Relaxed structures from a DFT study of SiHMe3 adsorbed on bare β-Ga2O3(010)

They can include metastable forms and reference structures, such as a clean host or a free molecule. Learned potentials proposed many of the starting structures, and made any amorphous part.

A slab (C3Ga48H10O72Si), relaxed in r2SCAN+rVV10 with the first 40 atoms held:
134
Lattice="11.595 0 0 -2.9132 11.8541 0 0 0 29" pbc="T T F"
O 1.456 0.069 5.014
O 7.253 0.069 5.014
O 1.499 3.641 5.036
O 7.296 3.641 5.036
O 4.134 3.983 5
O 9.931 3.983 5
O -1.263 7.878 5.001
O 4.535 7.878 5.001
O 1.372 8.219 5.035
O 7.17 8.219 5.035
O 1.415 11.791 5.014
O 7.213 11.791 5.014
Ga 1.415 1.8 5.404
Ga 7.213 1.8 5.404
Ga -0.049 4.481 5.366
Ga 5.748 4.481 5.366
Ga 2.92 7.38 5.366
Ga 8.718 7.38 5.366
Ga 1.456 10.06 5.404
Ga 7.253 10.06 5.404
Ga 4.34 0.983 6.488
Ga 10.137 0.983 6.488
Ga 3.006 4.064 6.47
Ga 8.803 4.064 6.47
Ga -0.135 7.796 6.471
Ga 5.663 7.796 6.471
Ga -1.469 10.877 6.488
Ga 4.329 10.877 6.488
O 0.099 5.854 6.574
O 5.896 5.854 6.574
O 2.772 6.006 6.574
O 8.57 6.006 6.574
O 0.068 2.008 6.723
O 5.866 2.008 6.723
O 2.818 2.07 6.684
O 8.616 2.07 6.684
O 0.053 9.79 6.684
O 5.85 9.79 6.684
O 2.803 9.852 6.723
O 8.6 9.852 6.723
O 4.295 0.013 8.101
O 7.293 0.001 8.088
O 10.089 0.001 8.086
O 1.556 3.878 8.125
O 7.356 3.881 8.127
O 4.183 4.074 8.052
O 9.982 4.073 8.06
O -1.319 7.785 8.059
O 4.484 7.793 8.059
O 1.303 7.982 8.124
O 7.109 7.983 8.131
O -1.419 11.848 8.095
Ga 1.328 1.903 8.248
Ga 7.125 1.908 8.247
Ga 0.006 4.922 8.195
Ga 5.801 4.921 8.194
Ga 2.862 6.948 8.19
Ga 8.658 6.932 8.197
Ga 1.543 9.96 8.242
Ga 7.347 9.951 8.244
Ga 2.995 4.029 9.539
Ga -0.137 7.828 9.548
Ga 4.317 1.023 9.626
Ga 10.117 1.012 9.596
Ga 8.799 4.013 9.551
Ga 5.662 7.84 9.552
Ga -1.447 10.848 9.614
Ga 4.344 10.854 9.601
O 0.147 1.848 9.745
O 5.941 1.862 9.736
O 2.761 2.055 9.667
O 8.57 2.057 9.658
O 0.026 5.923 9.715
O 2.818 5.939 9.699
O 5.842 5.938 9.702
O 8.633 5.923 9.712
O 0.103 9.794 9.675
O 5.899 9.809 9.679
O 2.742 9.969 9.726
O 8.525 10.001 9.741
O 4.257 3.961 11.029
O 1.503 3.858 11.111
O 7.292 3.856 11.118
O 10.054 3.906 11.088
O -1.395 7.934 11.073
O 4.4 7.93 11.083
O 1.361 7.988 11.127
O 7.155 7.997 11.113
O 4.232 0.032 11.199
O 10.013 0.082 11.22
O -1.354 11.769 11.243
O 4.422 11.781 11.228
Ga 1.333 1.868 11.336
Ga -0.013 4.938 11.315
Ga 5.781 4.956 11.3
Ga 2.881 6.887 11.313
Ga 8.675 6.909 11.307
Ga 1.556 9.968 11.302
Ga 7.344 9.994 11.322
Ga 7.043 1.874 11.353
Ga 10.149 1.48 12.4
Ga 2.944 4.1 12.364
Ga 8.692 4.133 12.39
Ga -0.054 7.713 12.39
Ga 5.755 7.721 12.39
Ga -1.513 10.398 12.449
Ga 4.284 10.385 12.408
Ga 4.328 1.229 12.601
O 2.831 2.273 12.723
O 0.179 1.928 12.803
O 5.912 1.952 12.797
O 8.601 2.298 12.784
O 2.872 5.83 12.782
O 8.666 5.864 12.783
O -0.011 5.986 12.79
O 5.798 5.992 12.786
O 0.023 9.538 12.809
O 5.827 9.556 12.777
O 2.665 9.914 12.802
O 8.461 9.899 12.797
H 4.03 0.019 13.825
H 1.259 0.575 14.387
H -1.543 10.729 14.989
C -1.233 11.765 15.155
Si 3.524 0.104 15.286
H 1.363 9.635 15.429
H 3.404 2.556 15.507
H 5.074 1.99 15.672
C 4.035 1.769 15.925
C 1.503 10.524 16.046
H 1.212 0.213 16.098
H 2.574 10.72 16.114
H 3.936 1.801 17.013
H 1.127 10.323 17.052

A slab (C3Ga48H10O72Si), relaxed in r2SCAN+rVV10 with the first 40 atoms held:
134
Lattice="11.595 0 0 -2.9132 11.8541 0 0 0 29" pbc="T T F"
O 1.456 0.069 5.014
O 7.253 0.069 5.014
O 1.499 3.641 5.036
O 7.296 3.641 5.036
O 4.134 3.983 5
O 9.931 3.983 5
O -1.263 7.878 5.001
O 4.535 7.878 5.001
O 1.372 8.219 5.035
O 7.17 8.219 5.035
O 1.415 11.791 5.014
O 7.213 11.791 5.014
Ga 1.415 1.8 5.404
Ga 7.213 1.8 5.404
Ga -0.049 4.481 5.366
Ga 5.748 4.481 5.366
Ga 2.92 7.38 5.366
Ga 8.718 7.38 5.366
Ga 1.456 10.06 5.404
Ga 7.253 10.06 5.404
Ga 4.34 0.983 6.488
Ga 10.137 0.983 6.488
Ga 3.006 4.064 6.47
Ga 8.803 4.064 6.47
Ga -0.135 7.796 6.471
Ga 5.663 7.796 6.471
Ga -1.469 10.877 6.488
Ga 4.329 10.877 6.488
O 0.099 5.854 6.574
O 5.896 5.854 6.574
O 2.772 6.006 6.574
O 8.57 6.006 6.574
O 0.068 2.008 6.723
O 5.866 2.008 6.723
O 2.818 2.07 6.684
O 8.616 2.07 6.684
O 0.053 9.79 6.684
O 5.85 9.79 6.684
O 2.803 9.852 6.723
O 8.6 9.852 6.723
O 4.295 0.012 8.101
O 10.088 0.004 8.089
O 1.555 3.877 8.127
O 7.359 3.881 8.124
O 4.183 4.074 8.052
O 9.982 4.071 8.061
O -1.316 7.787 8.061
O 4.484 7.793 8.057
O 1.305 7.982 8.124
O 7.11 7.986 8.131
O -1.418 11.85 8.09
O 4.38 11.852 8.093
Ga 1.327 1.904 8.25
Ga 7.127 1.907 8.24
Ga 0.005 4.922 8.196
Ga 5.802 4.919 8.193
Ga 2.863 6.948 8.19
Ga 8.66 6.937 8.196
Ga 1.545 9.959 8.241
Ga 7.344 9.954 8.245
Ga 2.997 4.027 9.541
Ga 5.663 7.838 9.55
Ga 4.318 1.019 9.629
Ga 10.118 1.011 9.601
Ga 8.799 4.021 9.552
Ga -0.132 7.829 9.55
Ga -1.446 10.848 9.604
Ga 4.345 10.854 9.611
O 0.149 1.845 9.748
O 5.938 1.868 9.723
O 2.764 2.051 9.668
O 8.565 2.055 9.665
O 0.025 5.923 9.716
O 2.817 5.936 9.696
O 5.848 5.936 9.7
O 8.641 5.931 9.711
O 0.105 9.796 9.674
O 5.899 9.81 9.682
O 2.741 9.972 9.727
O 8.525 10.004 9.741
O 4.258 3.965 11.028
O 1.51 3.854 11.111
O 7.311 3.871 11.103
O 10.059 3.906 11.085
O -1.392 7.946 11.082
O 4.405 7.918 11.074
O 1.362 7.982 11.12
O 7.161 8 11.115
O 4.246 0.035 11.212
O 10.006 0.082 11.225
O -1.346 11.761 11.235
O 4.413 11.792 11.238
Ga 1.339 1.859 11.343
Ga 7.061 1.892 11.318
Ga -0.006 4.933 11.314
Ga 5.785 4.954 11.3
Ga 2.884 6.883 11.31
Ga 8.679 6.911 11.309
Ga 1.564 9.964 11.304
Ga 7.342 9.995 11.327
Ga 10.16 1.477 12.41
Ga 2.946 4.098 12.369
Ga 8.704 4.134 12.39
Ga -0.044 7.709 12.393
Ga 5.754 7.72 12.384
Ga -1.507 10.366 12.415
Ga 4.295 10.416 12.444
Ga 4.347 1.258 12.589
O 2.84 2.27 12.727
O 0.186 1.935 12.801
O 5.917 2.026 12.75
O 8.609 2.301 12.79
O 2.874 5.831 12.782
O 8.673 5.865 12.785
O -0.007 5.982 12.789
O 5.805 5.991 12.785
O 0.036 9.538 12.806
O 5.831 9.555 12.774
O 2.678 9.886 12.793
O 8.465 9.911 12.802
H 4.22 0.098 13.917
H 7.09 0.515 14.174
H 4.176 10.699 14.923
C 3.877 11.745 15.027
Si 4.952 0.062 15.29
H 1.422 9.563 15.424
H 5.024 2.506 15.506
H 7.33 0.29 15.89
H 3.455 1.883 16.045
C 4.53 1.699 16.055
C 1.249 10.43 16.063
H 0.173 10.562 16.186
H 1.682 10.235 17.047
H 4.873 1.742 17.091

A slab (C3Ga48H10O72Si), relaxed in r2SCAN+rVV10 with the first 40 atoms held:
134
Lattice="11.595 0 0 -2.9132 11.8541 0 0 0 29" pbc="T T F"
O 1.456 0.069 5.014
O 7.253 0.069 5.014
O 1.499 3.641 5.036
O 7.296 3.641 5.036
O 4.134 3.983 5
O 9.931 3.983 5
O -1.263 7.878 5.001
O 4.535 7.878 5.001
O 1.372 8.219 5.035
O 7.17 8.219 5.035
O 1.415 11.791 5.014
O 7.213 11.791 5.014
Ga 1.415 1.8 5.404
Ga 7.213 1.8 5.404
Ga -0.049 4.481 5.366
Ga 5.748 4.481 5.366
Ga 2.92 7.38 5.366
Ga 8.718 7.38 5.366
Ga 1.456 10.06 5.404
Ga 7.253 10.06 5.404
Ga 4.34 0.983 6.488
Ga 10.137 0.983 6.488
Ga 3.006 4.064 6.47
Ga 8.803 4.064 6.47
Ga -0.135 7.796 6.471
Ga 5.663 7.796 6.471
Ga -1.469 10.877 6.488
Ga 4.329 10.877 6.488
O 0.099 5.854 6.574
O 5.896 5.854 6.574
O 2.772 6.006 6.574
O 8.57 6.006 6.574
O 0.068 2.008 6.723
O 5.866 2.008 6.723
O 2.818 2.07 6.684
O 8.616 2.07 6.684
O 0.053 9.79 6.684
O 5.85 9.79 6.684
O 2.803 9.852 6.723
O 8.6 9.852 6.723
O 4.295 0.012 8.101
O 10.087 0.004 8.088
O 1.555 3.877 8.127
O 7.358 3.881 8.124
O 4.182 4.074 8.052
O 9.982 4.071 8.061
O -1.317 7.787 8.061
O 4.484 7.793 8.057
O 1.305 7.982 8.124
O 7.109 7.986 8.131
O -1.419 11.85 8.09
O 4.38 11.852 8.093
Ga 1.327 1.904 8.25
Ga 7.126 1.907 8.24
Ga 0.005 4.922 8.196
Ga 5.802 4.919 8.193
Ga 2.863 6.948 8.19
Ga 8.659 6.936 8.196
Ga 1.545 9.959 8.241
Ga 7.344 9.954 8.245
Ga 2.996 4.027 9.541
Ga 5.663 7.838 9.55
Ga 4.318 1.019 9.629
Ga 10.117 1.012 9.601
Ga 8.798 4.02 9.552
Ga -0.133 7.829 9.55
Ga -1.446 10.848 9.604
Ga 4.344 10.854 9.611
O 0.148 1.845 9.747
O 5.938 1.867 9.724
O 2.764 2.051 9.668
O 8.565 2.055 9.665
O 0.025 5.923 9.716
O 2.817 5.936 9.696
O 5.848 5.936 9.7
O 8.641 5.931 9.711
O 0.105 9.796 9.674
O 5.899 9.81 9.682
O 2.741 9.972 9.727
O 8.525 10.004 9.741
O 4.257 3.965 11.028
O 1.51 3.854 11.111
O 7.31 3.87 11.104
O 10.058 3.906 11.085
O -1.393 7.946 11.082
O 4.405 7.918 11.075
O 1.362 7.982 11.12
O 7.16 8 11.115
O 4.246 0.035 11.212
O 10.006 0.082 11.225
O -1.347 11.761 11.235
O 4.412 11.791 11.239
Ga 1.338 1.859 11.343
Ga 7.06 1.891 11.32
Ga -0.007 4.933 11.315
Ga 5.785 4.954 11.3
Ga 2.884 6.883 11.31
Ga 8.679 6.911 11.309
Ga 1.563 9.964 11.304
Ga 7.342 9.995 11.326
Ga 10.159 1.477 12.41
Ga 2.946 4.098 12.369
Ga 8.703 4.134 12.39
Ga -0.044 7.709 12.393
Ga 5.754 7.72 12.385
Ga -1.507 10.366 12.415
Ga 4.294 10.414 12.443
Ga 4.345 1.256 12.59
O 2.839 2.27 12.727
O 0.185 1.935 12.801
O 5.915 2.026 12.752
O 8.608 2.3 12.79
O 2.874 5.831 12.782
O 8.672 5.865 12.785
O -0.007 5.982 12.789
O 5.804 5.991 12.785
O 0.036 9.538 12.806
O 5.83 9.555 12.775
O 2.677 9.887 12.793
O 8.464 9.911 12.802
H 4.212 0.096 13.915
H 7.079 0.516 14.191
H 4.161 10.696 14.93
C 3.861 11.742 15.039
Si 4.935 0.054 15.293
H 1.413 9.552 15.42
H 4.997 2.499 15.52
H 7.308 0.282 15.909
H 3.427 1.867 16.046
C 4.503 1.688 16.061
C 1.228 10.419 16.056
H 0.15 10.546 16.165
H 1.65 10.227 17.046
H 4.839 1.727 17.1

A slab (C3Ga48H10O72Si), relaxed in r2SCAN+rVV10 with the first 40 atoms held:
134
Lattice="11.595 0 0 -2.9132 11.8541 0 0 0 29" pbc="T T F"
O 1.456 0.069 5.014
O 7.253 0.069 5.014
O 1.499 3.641 5.036
O 7.296 3.641 5.036
O 4.134 3.983 5
O 9.931 3.983 5
O -1.263 7.878 5.001
O 4.535 7.878 5.001
O 1.372 8.219 5.035
O 7.17 8.219 5.035
O 1.415 11.791 5.014
O 7.213 11.791 5.014
Ga 1.415 1.8 5.404
Ga 7.213 1.8 5.404
Ga -0.049 4.481 5.366
Ga 5.748 4.481 5.366
Ga 2.92 7.38 5.366
Ga 8.718 7.38 5.366
Ga 1.456 10.06 5.404
Ga 7.253 10.06 5.404
Ga 4.34 0.983 6.488
Ga 10.137 0.983 6.488
Ga 3.006 4.064 6.47
Ga 8.803 4.064 6.47
Ga -0.135 7.796 6.471
Ga 5.663 7.796 6.471
Ga -1.469 10.877 6.488
Ga 4.329 10.877 6.488
O 0.099 5.854 6.574
O 5.896 5.854 6.574
O 2.772 6.006 6.574
O 8.57 6.006 6.574
O 0.068 2.008 6.723
O 5.866 2.008 6.723
O 2.818 2.07 6.684
O 8.616 2.07 6.684
O 0.053 9.79 6.684
O 5.85 9.79 6.684
O 2.803 9.852 6.723
O 8.6 9.852 6.723
O 1.494 0.003 8.088
O 4.291 0.008 8.091
O 7.289 0.001 8.089
O 10.091 0.002 8.085
O 1.558 3.88 8.135
O 7.354 3.88 8.133
O 4.184 4.075 8.061
O 9.974 4.074 8.067
O -1.315 7.791 8.054
O 4.482 7.781 8.062
O 1.311 7.981 8.126
O 7.104 7.977 8.123
Ga 1.327 1.911 8.247
Ga 7.125 1.911 8.25
Ga -0.001 4.918 8.195
Ga 5.805 4.924 8.199
Ga 2.862 6.935 8.196
Ga 8.661 6.94 8.19
Ga 7.338 9.948 8.241
Ga 1.545 9.954 8.242
Ga -0.134 7.839 9.544
Ga 4.327 1.019 9.602
Ga 10.117 1.017 9.591
Ga 3.01 4.025 9.556
Ga 8.791 4.026 9.574
Ga 5.663 7.828 9.555
Ga -1.454 10.841 9.593
Ga 4.346 10.848 9.602
O 0.143 1.861 9.741
O 5.945 1.867 9.749
O 2.77 2.062 9.674
O 8.568 2.054 9.66
O 0.041 5.934 9.706
O 2.828 5.93 9.713
O 5.833 5.921 9.721
O 8.63 5.934 9.7
O 0.103 9.806 9.666
O 5.896 9.799 9.664
O 2.726 9.996 9.735
O 8.528 9.98 9.728
O 1.493 3.855 11.141
O 4.261 3.933 11.088
O 7.338 3.863 11.148
O 10.068 3.932 11.073
O -1.402 7.943 11.06
O 4.398 7.942 11.076
O 1.356 8.003 11.115
O 7.145 7.995 11.11
O 10.022 0.05 11.191
O 4.223 0.079 11.218
O -1.357 11.78 11.209
O 4.429 11.77 11.225
Ga 1.311 1.863 11.331
Ga 7.129 1.87 11.348
Ga 5.813 4.937 11.327
Ga -0.012 4.965 11.306
Ga 2.878 6.913 11.311
Ga 8.67 6.906 11.298
Ga 1.548 9.997 11.32
Ga 7.342 9.977 11.312
Ga 4.371 1.45 12.425
Ga 10.161 1.389 12.43
Ga 2.913 4.134 12.4
Ga 5.747 7.72 12.394
Ga -0.059 7.751 12.375
Ga -1.522 10.42 12.422
Ga 4.283 10.391 12.422
Ga 8.791 4.118 12.458
O 8.607 2.222 12.704
O 0.187 1.857 12.817
O 5.978 1.951 12.809
O 2.823 2.289 12.765
O 2.823 5.867 12.787
O 8.611 5.876 12.765
O -0.041 6.023 12.782
O 5.744 5.994 12.796
O 0.023 9.578 12.767
O 5.828 9.556 12.774
O 2.664 9.912 12.799
O 8.46 9.922 12.795
H 10.143 3.96 13.793
H 1.289 3.235 14.613
H 1.267 5.03 14.618
C 0.936 4.128 15.136
Si -0.918 4.06 15.219
H -1.438 6.454 15.369
H 10.6 1.615 15.577
H 9.013 2.34 15.899
H 8.786 5.494 15.905
C 9.874 5.571 15.942
C 10.09 2.477 16.016
H 1.362 4.126 16.144
H 10.176 5.715 16.983
H 10.315 2.475 17.086

A slab (C3Ga48H10O72Si), relaxed in r2SCAN+rVV10 with the first 40 atoms held:
134
Lattice="11.595 0 0 -2.9132 11.8541 0 0 0 29" pbc="T T F"
O 1.456 0.069 5.014
O 7.253 0.069 5.014
O 1.499 3.641 5.036
O 7.296 3.641 5.036
O 4.134 3.983 5
O 9.931 3.983 5
O -1.263 7.878 5.001
O 4.535 7.878 5.001
O 1.372 8.219 5.035
O 7.17 8.219 5.035
O 1.415 11.791 5.014
O 7.213 11.791 5.014
Ga 1.415 1.8 5.404
Ga 7.213 1.8 5.404
Ga -0.049 4.481 5.366
Ga 5.748 4.481 5.366
Ga 2.92 7.38 5.366
Ga 8.718 7.38 5.366
Ga 1.456 10.06 5.404
Ga 7.253 10.06 5.404
Ga 4.34 0.983 6.488
Ga 10.137 0.983 6.488
Ga 3.006 4.064 6.47
Ga 8.803 4.064 6.47
Ga -0.135 7.796 6.471
Ga 5.663 7.796 6.471
Ga -1.469 10.877 6.488
Ga 4.329 10.877 6.488
O 0.099 5.854 6.574
O 5.896 5.854 6.574
O 2.772 6.006 6.574
O 8.57 6.006 6.574
O 0.068 2.008 6.723
O 5.866 2.008 6.723
O 2.818 2.07 6.684
O 8.616 2.07 6.684
O 0.053 9.79 6.684
O 5.85 9.79 6.684
O 2.803 9.852 6.723
O 8.6 9.852 6.723
O 4.192 4.065 8.05
O 9.984 4.073 8.048
O 1.493 0.001 8.099
O 10.102 0.028 8.121
O 1.554 3.875 8.14
O 7.357 3.877 8.114
O -1.315 7.793 8.054
O 4.477 7.783 8.059
O 1.311 7.985 8.132
O 7.099 7.984 8.117
O 4.377 11.845 8.093
O 1.373 11.852 8.08
Ga 1.314 1.905 8.25
Ga 7.132 1.899 8.246
Ga 0.002 4.923 8.192
Ga 5.811 4.92 8.191
Ga 2.86 6.934 8.196
Ga 8.656 6.952 8.188
Ga 1.548 9.95 8.243
Ga 7.342 9.971 8.245
Ga 3.018 4.009 9.533
Ga 8.79 4.028 9.532
Ga -0.143 7.848 9.547
Ga 5.67 7.825 9.544
Ga 4.321 1.014 9.581
Ga 4.356 10.841 9.609
Ga -1.459 10.857 9.618
Ga 10.103 1.018 9.679
O 5.943 1.846 9.74
O 2.766 2.058 9.658
O 8.558 2.054 9.651
O 0.059 5.948 9.693
O 2.825 5.909 9.705
O 5.81 5.916 9.71
O 8.619 5.938 9.691
O 0.095 9.81 9.683
O 5.906 9.792 9.668
O 2.733 9.993 9.734
O 8.546 9.956 9.727
O 0.143 1.854 9.769
O 10.062 3.971 11.009
O 4.239 3.903 11.083
O 7.296 3.864 11.085
O -1.384 7.905 11.085
O 4.409 7.93 11.065
O 1.37 7.999 11.119
O 7.161 7.965 11.11
O 10.087 0.018 11.236
O 4.198 0.057 11.188
O 1.442 3.832 11.175
O 4.461 11.765 11.235
Ga 1.257 1.863 11.332
Ga 7.136 1.868 11.338
Ga 5.781 4.928 11.309
Ga -0.036 4.986 11.287
Ga 2.889 6.906 11.294
Ga 8.681 6.871 11.316
Ga 7.364 9.948 11.31
Ga 1.568 9.985 11.321
O -1.405 11.79 11.267
Ga 8.744 4.068 12.345
Ga 4.349 1.431 12.378
Ga 2.885 4.123 12.381
Ga -0.032 7.727 12.393
Ga 5.752 7.698 12.385
Ga -1.504 10.373 12.44
Ga 4.312 10.39 12.444
O 8.627 2.249 12.619
O 2.763 2.232 12.698
Ga 9.92 0.941 12.839
O 5.944 1.953 12.781
O 8.689 5.799 12.775
O 2.877 5.86 12.763
O 0.014 5.996 12.794
O 5.789 5.972 12.785
O 5.841 9.521 12.773
O 0.052 9.559 12.777
O 8.49 9.834 12.79
O 2.681 9.934 12.802
O 0.011 1.921 12.892
H 9.663 0.035 14.05
H 1.247 4.628 14.17
Si 0.383 2.288 14.51
H 2.047 0.485 14.753
H 2.554 3.548 14.808
C 1.483 3.767 14.81
H 10.089 3.807 14.959
H -2.501 11.741 15.125
C 1.099 0.73 15.244
H 9.524 2.15 15.239
C 10.379 2.816 15.331
H 1.259 4.126 15.82
H 1.312 0.834 16.31
H 10.58 2.942 16.399

A slab (C3Ga48H10O72Si), relaxed in r2SCAN+rVV10 with the first 40 atoms held:
134
Lattice="11.595 0 0 -2.9132 11.8541 0 0 0 29" pbc="T T F"
O 1.456 0.069 5.014
O 7.253 0.069 5.014
O 1.499 3.641 5.036
O 7.296 3.641 5.036
O 4.134 3.983 5
O 9.931 3.983 5
O -1.263 7.878 5.001
O 4.535 7.878 5.001
O 1.372 8.219 5.035
O 7.17 8.219 5.035
O 1.415 11.791 5.014
O 7.213 11.791 5.014
Ga 1.415 1.8 5.404
Ga 7.213 1.8 5.404
Ga -0.049 4.481 5.366
Ga 5.748 4.481 5.366
Ga 2.92 7.38 5.366
Ga 8.718 7.38 5.366
Ga 1.456 10.06 5.404
Ga 7.253 10.06 5.404
Ga 4.34 0.983 6.488
Ga 10.137 0.983 6.488
Ga 3.006 4.064 6.47
Ga 8.803 4.064 6.47
Ga -0.135 7.796 6.471
Ga 5.663 7.796 6.471
Ga -1.469 10.877 6.488
Ga 4.329 10.877 6.488
O 0.099 5.854 6.574
O 5.896 5.854 6.574
O 2.772 6.006 6.574
O 8.57 6.006 6.574
O 0.068 2.008 6.723
O 5.866 2.008 6.723
O 2.818 2.07 6.684
O 8.616 2.07 6.684
O 0.053 9.79 6.684
O 5.85 9.79 6.684
O 2.803 9.852 6.723
O 8.6 9.852 6.723
O 9.981 4.082 8.049
O -1.327 7.751 8.049
O 1.496 0.002 8.095
O 4.289 0.034 8.117
O 7.275 0.026 8.067
O 1.585 3.886 8.135
O 4.19 4.094 8.1
O 4.482 7.771 8.052
O 1.293 7.963 8.09
O 7.178 11.851 8.091
Ga 1.342 1.914 8.205
O 7.34 3.892 8.165
Ga 0.021 4.898 8.184
Ga 5.799 4.967 8.23
Ga 2.851 6.943 8.179
Ga 8.655 6.901 8.211
O 7.126 7.971 8.154
Ga 1.529 9.968 8.211
Ga 7.094 1.925 8.268
Ga 7.359 9.949 8.276
Ga -0.136 7.78 9.514
Ga 5.65 7.896 9.538
Ga 4.347 10.825 9.535
Ga 10.075 0.986 9.611
O 0.066 1.939 9.642
Ga 8.836 3.987 9.552
Ga 3.032 4.059 9.631
O 0.101 9.755 9.607
O 5.884 9.791 9.58
Ga -1.409 10.847 9.624
Ga 4.291 1.04 9.668
O 2.743 2.094 9.69
O 8.557 2.061 9.666
O 0.077 5.877 9.713
O 8.598 5.883 9.729
O 2.883 5.976 9.712
O 2.763 9.902 9.671
O 5.915 1.873 9.767
O 5.833 5.992 9.767
O 8.562 10.019 9.77
O -1.364 7.848 11.015
O 1.589 0.049 11.138
Ga 1.222 1.922 11.13
O 10.077 3.904 11.097
O 1.398 7.975 11.063
O 1.284 11.777 11.113
O 7.238 3.785 11.243
O 1.581 3.853 11.234
O 4.212 4.01 11.174
O 4.447 8.136 11.167
Ga 1.495 9.891 11.162
O 4.477 11.747 11.151
O 10.086 0.072 11.254
Ga 0.025 4.937 11.342
Ga 8.717 6.856 11.33
Ga 2.962 6.978 11.277
O 7.317 8.114 11.263
Ga 6.976 1.825 11.399
Ga 5.776 4.962 11.36
Ga 7.715 10.047 11.511
Ga -0.049 7.735 12.348
Ga 4.409 10.326 12.315
Ga 8.716 4.077 12.417
Ga 5.867 7.788 12.435
Ga 10.241 1.452 12.464
Ga 2.981 4.291 12.62
O 0.126 9.549 12.608
Ga -1.132 10.906 12.701
Ga 4.785 0.254 12.832
O 0.309 1.927 12.752
O 8.679 2.253 12.838
O 8.673 5.81 12.801
O 0.001 6.014 12.79
O 2.889 6.068 12.787
O 5.817 6.059 12.794
O 2.676 10.332 12.796
O 5.869 1.647 12.857
O 5.93 9.601 12.909
O 8.823 10.233 12.95
O 3.069 0.164 13.693
H 3.006 3.24 13.725
H 0.905 1.505 15.297
Si 2.974 0.185 15.39
H -1.561 10.151 15.447
H 5.147 1.381 15.529
H 0.107 9.573 15.572
H 2.459 11.482 15.691
H 2.247 2.515 15.81
C 1.806 1.523 15.916
C -0.579 10.363 15.885
C 4.723 0.468 15.958
H 4.765 0.569 17.045
H 1.511 1.387 16.96
H -0.697 10.298 16.97

A slab (C3Ga48H10O72Si), relaxed in r2SCAN+rVV10 with the first 40 atoms held:
134
Lattice="11.595 0 0 -2.9132 11.8541 0 0 0 29" pbc="T T F"
O 1.456 0.069 5.014
O 7.253 0.069 5.014
O 1.499 3.641 5.036
O 7.296 3.641 5.036
O 4.134 3.983 5
O 9.931 3.983 5
O -1.263 7.878 5.001
O 4.535 7.878 5.001
O 1.372 8.219 5.035
O 7.17 8.219 5.035
O 1.415 11.791 5.014
O 7.213 11.791 5.014
Ga 1.415 1.8 5.404
Ga 7.213 1.8 5.404
Ga -0.049 4.481 5.366
Ga 5.748 4.481 5.366
Ga 2.92 7.38 5.366
Ga 8.718 7.38 5.366
Ga 1.456 10.06 5.404
Ga 7.253 10.06 5.404
Ga 4.34 0.983 6.488
Ga 10.137 0.983 6.488
Ga 3.006 4.064 6.47
Ga 8.803 4.064 6.47
Ga -0.135 7.796 6.471
Ga 5.663 7.796 6.471
Ga -1.469 10.877 6.488
Ga 4.329 10.877 6.488
O 0.099 5.854 6.574
O 5.896 5.854 6.574
O 2.772 6.006 6.574
O 8.57 6.006 6.574
O 0.068 2.008 6.723
O 5.866 2.008 6.723
O 2.818 2.07 6.684
O 8.616 2.07 6.684
O 0.053 9.79 6.684
O 5.85 9.79 6.684
O 2.803 9.852 6.723
O 8.6 9.852 6.723
O 9.981 4.083 8.049
O -1.327 7.75 8.049
O 1.496 0.002 8.094
O 4.289 0.034 8.117
O 7.274 0.026 8.068
O 1.585 3.886 8.134
O 4.191 4.093 8.1
O 4.482 7.77 8.05
O 1.293 7.963 8.09
O 7.178 11.851 8.091
Ga 1.342 1.914 8.204
O 7.34 3.892 8.164
Ga 0.022 4.899 8.184
Ga 5.8 4.966 8.23
Ga 2.851 6.943 8.179
Ga 8.655 6.901 8.211
O 7.125 7.971 8.154
Ga 1.53 9.968 8.211
Ga 7.095 1.925 8.267
Ga 7.359 9.949 8.277
Ga -0.136 7.78 9.515
Ga 5.647 7.895 9.537
Ga 4.348 10.825 9.537
Ga 10.075 0.986 9.611
O 0.066 1.94 9.639
Ga 8.836 3.988 9.552
Ga 3.032 4.06 9.632
O 0.101 9.755 9.607
O 5.884 9.791 9.579
Ga -1.409 10.847 9.622
Ga 4.292 1.041 9.667
O 2.743 2.094 9.69
O 8.557 2.062 9.665
O 0.077 5.877 9.713
O 8.599 5.884 9.73
O 2.882 5.975 9.711
O 2.763 9.904 9.672
O 5.915 1.876 9.765
O 5.835 5.991 9.766
O 8.562 10.02 9.771
O -1.363 7.847 11.016
O 1.587 0.049 11.135
Ga 1.223 1.924 11.127
O 10.077 3.903 11.098
O 1.4 7.975 11.063
O 1.282 11.779 11.111
O 7.238 3.786 11.243
O 1.584 3.855 11.232
O 4.213 4.009 11.175
O 4.449 8.13 11.161
Ga 1.496 9.892 11.163
O 4.478 11.753 11.151
O 10.088 0.075 11.256
Ga 0.026 4.936 11.342
Ga 8.716 6.858 11.332
Ga 2.963 6.976 11.277
O 7.318 8.118 11.266
Ga 6.975 1.829 11.398
Ga 5.776 4.963 11.361
Ga 7.716 10.049 11.514
Ga -0.047 7.735 12.349
Ga 4.41 10.343 12.326
Ga 8.716 4.078 12.418
Ga 5.864 7.792 12.434
Ga 10.244 1.461 12.461
Ga 2.981 4.291 12.621
O 0.126 9.55 12.606
O 0.312 1.936 12.747
Ga -1.132 10.906 12.698
Ga 4.779 0.261 12.831
O 8.68 2.254 12.838
O 8.675 5.811 12.802
O 0.004 6.014 12.791
O 2.89 6.067 12.787
O 5.819 6.062 12.794
O 2.675 10.341 12.8
O 5.865 1.652 12.854
O 5.927 9.604 12.91
O 8.823 10.236 12.955
O 3.063 0.164 13.69
H 3.004 3.241 13.728
Si 2.948 0.212 15.386
H 0.596 0.905 15.434
H 4.85 1.805 15.514
H 1.644 2.318 15.457
H -1.222 9.933 15.52
H 0.522 9.651 15.616
H 5.408 0.14 15.724
C 1.526 1.306 15.844
C -0.283 10.316 15.934
C 4.6 0.84 15.963
H 1.417 1.355 16.931
H 4.604 0.965 17.049
H -0.368 10.254 17.022
